Relaxed point defects in Ni3AlFe2 (P4/mmm)

Each is one defect in a periodic cell, named by the atoms that it adds and removes. Nearby atoms may have rearranged, and its site needn't be the most stable one. Unless it was free, the lattice is the bulk crystal's, which may come from another functional.

One interstitial H atom (Al4Fe8HNi12, net moment 29.7 μB), relaxed in r2SCAN with the lattice free:
25
Lattice="-3.6725 -3.6687 0 3.6725 7.3374 -10.2509 14.6901 14.6747 -20.5017" pbc="T T T"
H 12.827 14.674 -25.603
Ni 14.663 16.508 -23.851
Ni 12.827 14.674 -23.844
Ni 9.155 11.005 -20.479
Ni 10.991 12.84 -20.478
Al 10.992 11.005 -18.787
Fe 12.827 12.842 -18.766
Ni 7.318 9.171 -17.105
Ni 9.155 11.005 -17.108
Fe 3.694 7.337 -15.352
Fe 7.27 7.337 -15.352
Fe 5.482 9.135 -15.352
Fe 9.155 9.207 -15.352
Ni 5.482 7.337 -13.597
Ni 7.318 9.171 -13.6
Fe 5.482 5.505 -11.939
Al 7.32 7.337 -11.918
Ni 1.809 3.668 -10.226
Ni 3.646 5.502 -10.227
Al 3.644 3.668 -8.536
Fe 5.482 5.5 -8.515
Ni -0.027 1.834 -6.854
Ni 1.809 3.668 -6.861
Fe -1.863 -1.838 -1.688
Al -0.028 -0.001 -1.667
